Relaxed point defects in SnWO4 (Pnna)

Each is one defect in a periodic cell, named by the atoms that it adds and removes. Nearby atoms may have rearranged, and its site needn't be the most stable one. Unless it was free, the lattice is the bulk crystal's, which may come from another functional.

One interstitial Cu atom (CuO64Sn16W16, charge +1), loosely relaxed in r2SCAN:
97
Lattice="11.2598 0 0 5.6299 0 -10.032 0 11.7166 0" pbc="T T T"
O 6.366 8.2 -10.019
O 9.15 8.216 -9.955
O 11.975 8.226 -10.016
O 14.794 8.224 -10.004
O 8.974 1.186 -9.562
O 14.595 1.201 -9.542
O 10.682 10.484 -9.512
O 16.342 10.467 -9.536
Cu 9.457 6.254 -9.335
Sn 12.716 0.017 -8.954
Sn 7.045 11.695 -8.971
W 9.352 2.886 -8.811
W 14.982 2.912 -8.79
W 15.977 8.786 -8.782
W 10.39 8.835 -8.733
Sn 12.668 5.826 -8.579
Sn 6.855 5.909 -8.585
O 9.114 4.659 -8.114
O 14.618 4.608 -8.036
O 5.078 7.062 -7.999
O 10.74 7.059 -7.933
O 4.92 2.364 -7.577
O 10.554 2.359 -7.593
O 7.746 2.43 -7.531
O 13.336 2.368 -7.532
O 6.373 9.323 -7.52
O 9.207 9.333 -7.482
O 12.003 9.325 -7.527
O 14.828 9.324 -7.511
O 6.148 4.631 -7.002
O 11.795 4.623 -6.978
O 7.891 7.071 -7.017
O 13.545 7.069 -7.016
Sn 4.189 5.823 -6.404
W 6.539 2.912 -6.276
W 12.159 2.889 -6.272
Sn 9.87 5.781 -6.333
W 7.534 8.768 -6.266
W 13.174 8.762 -6.259
Sn 4.206 11.664 -6.122
Sn 9.816 11.676 -6.095
O 6.191 1.203 -5.557
O 11.792 1.195 -5.532
O 7.909 10.469 -5.499
O 13.537 10.471 -5.521
O 4.864 3.421 -5.063
O 10.482 3.426 -5.053
O 13.321 3.434 -5.016
O 7.687 3.466 -5.011
O 3.534 8.217 -5.005
O 6.36 8.226 -5.018
O 9.179 8.204 -5.002
O 11.994 8.219 -5.026
O 3.343 1.173 -4.534
O 8.96 1.188 -4.504
O 5.064 10.461 -4.517
O 10.713 10.463 -4.508
Sn 7.032 11.708 -3.933
Sn 12.633 11.669 -3.935
W 3.712 2.856 -3.802
W 9.34 2.89 -3.761
W 4.725 8.766 -3.768
W 10.342 8.761 -3.749
Sn 7.117 5.845 -3.626
Sn 12.655 5.834 -3.597
O 3.35 4.597 -3.062
O 5.107 7.025 -3.066
O 9.001 4.605 -3.012
O 10.717 7.055 -3.012
O 4.9 2.334 -2.567
O 10.534 2.346 -2.542
O 2.089 2.352 -2.505
O 7.705 2.363 -2.517
O 3.575 9.282 -2.487
O 6.352 9.297 -2.5
O 9.172 9.299 -2.5
O 11.993 9.304 -2.492
O 6.151 4.606 -2.072
O 11.795 4.604 -2.02
O 2.274 7.062 -2.016
O 7.893 7.054 -1.974
Sn 4.324 5.715 -1.628
Sn 9.869 5.819 -1.417
W 0.91 2.904 -1.263
W 6.527 2.888 -1.26
W 1.911 8.741 -1.254
W 7.523 8.759 -1.243
Sn 4.185 11.681 -1.12
Sn 9.85 11.702 -1.104
O 0.526 1.203 -0.516
O 6.181 1.198 -0.528
O 2.281 10.469 -0.521
O 7.895 10.468 -0.507
O 4.858 3.422 -0.092
O 2.061 3.453 -0.005
O 7.687 3.463 -0.024
O 10.491 3.455 -0.038

One interstitial Cu atom (CuO64Sn16W16, charge +3), loosely relaxed in r2SCAN:
97
Lattice="11.2598 0 0 5.6299 0 -10.032 0 11.7166 0" pbc="T T T"
O 10.535 3.536 -10.01
O 16.162 3.527 -10.003
O 6.432 8.265 -9.998
O 12.013 8.411 -9.966
O 9.013 1.256 -9.675
O 14.658 1.258 -9.59
O 16.392 10.518 -9.516
O 10.532 10.652 -9.34
Sn 12.942 0.09 -9
Sn 7.059 11.688 -9.005
W 9.196 3.075 -8.929
W 14.982 2.973 -8.781
W 10.379 8.763 -8.76
W 15.992 8.816 -8.787
Sn 12.678 5.848 -8.622
Sn 6.939 5.93 -8.603
Cu 10.272 0.455 -8.25
O 9.006 4.643 -7.999
O 14.564 4.641 -8.012
O 5.099 7.101 -8.029
O 10.682 7.076 -8.023
O 10.357 2.184 -7.57
O 13.28 2.325 -7.58
O 7.648 2.398 -7.587
O 14.796 9.339 -7.561
O 4.862 2.411 -7.516
O 9.197 9.314 -7.503
O 11.964 9.338 -7.455
O 6.37 9.358 -7.464
O 11.709 4.519 -7.11
O 6.156 4.654 -7.019
O 7.879 7.104 -6.984
O 13.517 7.075 -7.009
Sn 4.195 5.891 -6.409
Sn 9.839 5.879 -6.4
W 6.531 2.949 -6.297
W 12.103 2.876 -6.329
W 7.598 8.813 -6.289
W 13.178 8.786 -6.258
Sn 4.235 0.024 -6.133
Sn 9.875 11.702 -5.81
O 11.709 1.115 -5.563
O 8.065 10.614 -5.573
O 6.168 1.246 -5.546
O 13.581 10.484 -5.513
O 13.259 3.398 -5.078
O 3.629 8.236 -5.077
O 10.485 3.424 -5.031
O 4.887 3.486 -5.019
O 7.735 3.473 -5.04
O 12.067 8.231 -4.952
O 9.27 8.262 -5.049
O 6.513 8.354 -4.93
O 5.112 10.515 -4.551
O 3.353 1.232 -4.532
O 8.966 1.199 -4.489
O 10.811 10.497 -4.513
Sn 7.014 0.036 -3.957
Sn 12.746 11.688 -3.941
W 3.722 2.937 -3.782
W 9.305 2.998 -3.761
W 4.747 8.818 -3.804
W 10.389 8.739 -3.74
Sn 12.67 5.846 -3.618
Sn 6.988 5.946 -3.602
O 3.316 4.644 -3.07
O 5.121 7.1 -3.054
O 9.03 4.659 -3.016
O 10.696 7.073 -2.987
O 3.552 9.335 -2.572
O 9.168 9.325 -2.559
O 2.048 2.4 -2.518
O 4.855 2.394 -2.5
O 7.698 2.399 -2.53
O 10.511 2.411 -2.489
O 11.972 9.345 -2.478
O 6.342 9.386 -2.464
O 6.155 4.644 -2.041
O 11.794 4.665 -1.995
O 2.272 7.105 -2.044
O 7.864 7.119 -1.96
Sn 4.207 5.89 -1.476
Sn 9.825 5.892 -1.372
W 0.834 2.931 -1.331
W 6.543 2.961 -1.265
W 1.924 8.795 -1.267
W 7.549 8.847 -1.264
Sn 4.248 11.697 -1.223
Sn 9.942 0.005 -1.147
O 2.3 10.53 -0.595
O 7.988 10.561 -0.574
O 0.555 1.258 -0.488
O 6.183 1.271 -0.49
O 2.083 3.525 -0.024
O 7.722 3.522 -0.032
O 3.605 8.289 -0.024
O 9.226 8.28 -0.03

One interstitial Cu atom (CuO64Sn16W16, charge -1), loosely relaxed in r2SCAN:
97
Lattice="11.2598 0 0 5.6299 0 -10.032 0 11.7166 0" pbc="T T T"
O 6.389 8.258 -10.017
O 9.177 8.255 -10.009
O 11.978 8.332 -10.025
O 14.803 8.255 -10.012
O 8.986 1.199 -9.611
O 14.652 1.202 -9.563
O 16.356 10.495 -9.542
O 10.604 10.566 -9.448
Sn 7.066 0.04 -8.991
Sn 12.866 0.101 -8.994
W 9.163 3.047 -8.864
W 14.884 2.977 -8.81
W 10.354 8.795 -8.765
W 15.987 8.812 -8.786
Sn 12.661 5.846 -8.609
Sn 6.994 5.908 -8.605
Cu 10.318 0.482 -8.228
O 9.04 4.723 -8.075
O 14.629 4.701 -8.072
O 5.108 7.107 -8.021
O 10.726 7.104 -8.001
O 4.921 2.443 -7.582
O 10.571 2.415 -7.604
O 7.74 2.456 -7.554
O 13.367 2.408 -7.53
O 9.188 9.331 -7.484
O 6.366 9.366 -7.486
O 11.995 9.357 -7.507
O 14.823 9.354 -7.524
O 6.181 4.701 -7.007
O 11.812 4.692 -7.002
O 7.889 7.107 -7.006
O 13.542 7.108 -7.031
Sn 9.914 5.833 -6.415
Sn 4.218 5.857 -6.439
W 6.427 2.94 -6.312
W 12.044 2.901 -6.312
W 7.551 8.793 -6.27
W 13.171 8.8 -6.273
Sn 4.214 0.034 -6.126
Sn 9.791 11.645 -5.903
O 6.194 1.189 -5.596
O 11.813 1.191 -5.522
O 7.942 10.502 -5.463
O 13.549 10.492 -5.511
O 13.353 3.443 -5.056
O 4.915 3.438 -5.033
O 7.738 3.44 -5.05
O 10.525 3.431 -5.036
O 3.561 8.234 -5.017
O 9.2 8.24 -4.994
O 12.008 8.243 -5.012
O 6.394 8.255 -4.995
O 3.379 1.179 -4.5
O 5.086 10.491 -4.545
O 10.745 10.49 -4.473
O 8.977 1.161 -4.439
Sn 12.709 0.036 -3.926
Sn 6.973 0.054 -3.921
W 3.61 2.949 -3.808
W 9.217 2.966 -3.8
W 4.734 8.794 -3.781
W 10.37 8.758 -3.737
Sn 12.707 5.83 -3.611
Sn 7.034 5.877 -3.598
O 3.375 4.701 -3.07
O 9.027 4.701 -3.059
O 5.11 7.103 -3.016
O 10.726 7.084 -2.99
O 2.105 2.447 -2.51
O 4.908 2.428 -2.546
O 10.554 2.432 -2.544
O 7.732 2.462 -2.5
O 3.569 9.336 -2.517
O 9.193 9.324 -2.499
O 11.997 9.335 -2.495
O 6.372 9.373 -2.509
O 6.177 4.704 -2.008
O 11.813 4.706 -1.996
O 2.282 7.102 -2.016
O 7.883 7.109 -1.991
Sn 4.242 5.836 -1.443
Sn 9.861 5.825 -1.418
W 0.764 2.936 -1.329
W 6.422 2.95 -1.279
W 1.924 8.792 -1.257
W 7.54 8.815 -1.263
Sn 4.233 0.033 -1.203
Sn 9.912 0.041 -1.138
O 6.198 1.195 -0.556
O 2.288 10.511 -0.551
O 0.557 1.208 -0.545
O 7.94 10.523 -0.539
O 2.094 3.491 -0.034
O 4.897 3.467 -0.027
O 7.713 3.465 -0.018
O 10.528 3.474 -0.021

One interstitial Cu atom (CuO64Sn16W16, atomic moments summing to 0.9 μB), loosely relaxed in r2SCAN:
97
Lattice="11.2598 0 0 5.6299 0 -10.032 0 11.7166 0" pbc="T T T"
O 9.131 8.232 -9.967
O 14.782 8.241 -10.002
O 8.983 1.196 -9.561
O 14.598 1.202 -9.542
O 10.681 10.514 -9.503
O 16.344 10.491 -9.519
Cu 9.447 6.284 -9.338
Sn 12.709 0.002 -8.96
Sn 7.038 11.668 -8.967
W 9.351 2.89 -8.805
W 14.979 2.91 -8.785
W 16.017 8.786 -8.777
W 10.459 8.845 -8.728
Sn 12.665 5.832 -8.575
Sn 6.863 5.907 -8.574
O 9.104 4.666 -8.113
O 14.613 4.602 -8.029
O 5.066 7.042 -8.007
O 10.736 7.038 -7.945
O 4.909 2.357 -7.564
O 10.536 2.356 -7.567
O 7.738 2.429 -7.534
O 13.326 2.362 -7.539
O 6.361 9.297 -7.527
O 9.169 9.302 -7.518
O 11.981 9.312 -7.514
O 14.795 9.306 -7.536
O 6.144 4.623 -7.004
O 11.794 4.614 -6.985
O 7.889 7.034 -6.992
O 13.536 7.041 -6.998
Sn 4.179 5.842 -6.402
W 6.538 2.911 -6.273
W 12.155 2.887 -6.273
Sn 9.861 5.808 -6.333
W 7.587 8.767 -6.275
W 13.228 8.758 -6.243
Sn 4.209 11.659 -6.119
Sn 9.827 11.666 -6.094
O 6.192 1.204 -5.55
O 11.795 1.196 -5.523
O 7.903 10.492 -5.519
O 13.53 10.493 -5.53
O 4.875 3.423 -5.049
O 10.495 3.434 -5.036
O 13.329 3.431 -5.026
O 7.696 3.467 -5.018
O 3.526 8.239 -5.005
O 9.171 8.231 -4.995
O 11.967 8.237 -5.04
O 6.339 8.25 -5.049
O 3.353 1.178 -4.535
O 8.968 1.195 -4.511
O 5.067 10.491 -4.503
O 10.712 10.491 -4.486
Sn 12.625 11.645 -3.925
Sn 7.033 11.685 -3.936
W 3.709 2.858 -3.8
W 9.342 2.891 -3.758
W 4.782 8.773 -3.766
W 10.395 8.761 -3.743
Sn 12.638 5.841 -3.604
Sn 7.11 5.857 -3.62
O 3.341 4.602 -3.072
O 5.109 7.008 -3.081
O 8.998 4.601 -3.005
O 10.71 7.031 -3.016
O 4.886 2.344 -2.549
O 10.528 2.342 -2.53
O 2.084 2.353 -2.51
O 7.697 2.365 -2.526
O 3.557 9.268 -2.514
O 6.347 9.278 -2.504
O 9.158 9.281 -2.514
O 11.996 9.281 -2.493
O 6.144 4.607 -2.071
O 11.795 4.599 -2.019
O 2.279 7.032 -2.021
O 7.894 7.029 -1.96
Sn 4.296 5.739 -1.638
Sn 9.859 5.834 -1.413
W 0.909 2.902 -1.26
W 6.526 2.894 -1.261
W 1.966 8.725 -1.239
W 7.574 8.758 -1.242
Sn 4.174 11.668 -1.117
Sn 9.849 11.685 -1.098
O 0.532 1.205 -0.511
O 6.188 1.202 -0.531
O 2.271 10.489 -0.535
O 7.894 10.49 -0.521
O 4.877 3.427 -0.062
O 2.071 3.455 -0.01
O 7.698 3.464 -0.031
O 10.501 3.452 -0.023
O 0.705 8.208 -0.019
O 6.323 8.249 -0.007

One interstitial Cu atom (CuO64Sn16W16, charge +2, atomic moments summing to 0.9 μB), loosely relaxed in r2SCAN:
97
Lattice="11.2598 0 0 5.6299 0 -10.032 0 11.7166 0" pbc="T T T"
O 16.158 3.513 -10.023
O 6.417 8.264 -9.997
O 11.998 8.378 -9.984
O 9.019 1.244 -9.638
O 14.653 1.248 -9.587
O 16.373 10.509 -9.526
O 10.557 10.62 -9.398
Sn 12.916 0.104 -9.019
Sn 7.056 11.708 -8.99
W 9.257 3.069 -8.891
W 14.986 2.972 -8.782
W 10.355 8.779 -8.757
W 15.982 8.813 -8.789
Sn 6.955 5.934 -8.601
Sn 12.656 5.863 -8.603
Cu 10.301 0.451 -8.239
O 14.59 4.646 -8.027
O 9.02 4.668 -8.03
O 5.094 7.096 -8.031
O 10.691 7.091 -8.013
O 10.458 2.286 -7.621
O 7.692 2.407 -7.578
O 13.306 2.351 -7.581
O 14.795 9.341 -7.553
O 4.88 2.408 -7.533
O 9.169 9.313 -7.509
O 11.962 9.349 -7.477
O 6.351 9.352 -7.465
O 11.745 4.578 -7.07
O 6.167 4.649 -7.026
O 7.883 7.095 -6.987
O 13.517 7.087 -7.012
Sn 4.2 5.889 -6.424
Sn 9.846 5.888 -6.4
W 6.548 2.945 -6.298
W 12.14 2.898 -6.31
W 7.559 8.804 -6.266
W 13.163 8.798 -6.266
Sn 4.23 0.021 -6.126
Sn 9.827 11.657 -5.861
O 6.182 1.24 -5.556
O 11.76 1.192 -5.542
O 7.982 10.536 -5.502
O 13.559 10.494 -5.52
O 13.318 3.445 -5.08
O 3.588 8.238 -5.053
O 10.501 3.44 -5.04
O 4.909 3.488 -5.022
O 7.742 3.47 -5.049
O 9.235 8.243 -5.03
O 12.033 8.244 -4.976
O 6.438 8.283 -4.958
O 3.364 1.238 -4.53
O 8.98 1.192 -4.473
O 5.094 10.502 -4.542
O 10.764 10.499 -4.479
Sn 6.996 0.04 -3.919
Sn 12.722 0.002 -3.933
W 3.731 2.945 -3.79
W 9.335 2.968 -3.766
W 4.731 8.806 -3.796
W 10.37 8.752 -3.74
Sn 6.998 5.93 -3.606
Sn 12.67 5.856 -3.612
O 3.335 4.649 -3.061
O 9.026 4.645 -3.025
O 5.109 7.093 -3.041
O 10.704 7.075 -2.992
O 2.063 2.407 -2.522
O 4.871 2.397 -2.514
O 7.702 2.402 -2.537
O 10.528 2.405 -2.504
O 3.548 9.33 -2.548
O 9.164 9.321 -2.536
O 11.971 9.337 -2.478
O 6.345 9.372 -2.478
O 6.163 4.65 -2.045
O 11.797 4.659 -2.001
O 2.268 7.097 -2.025
O 7.863 7.109 -1.969
Sn 4.212 5.886 -1.467
Sn 9.833 5.869 -1.398
W 0.872 2.94 -1.307
W 6.546 2.965 -1.279
W 1.917 8.795 -1.263
W 7.538 8.828 -1.262
Sn 4.234 11.7 -1.224
Sn 9.934 0.006 -1.148
O 2.292 10.525 -0.576
O 7.965 10.549 -0.561
O 0.554 1.253 -0.504
O 6.183 1.267 -0.51
O 2.089 3.51 -0.022
O 4.894 3.541 -0.023
O 7.722 3.513 -0.038
O 3.585 8.274 -0.014
O 9.204 8.268 -0.018
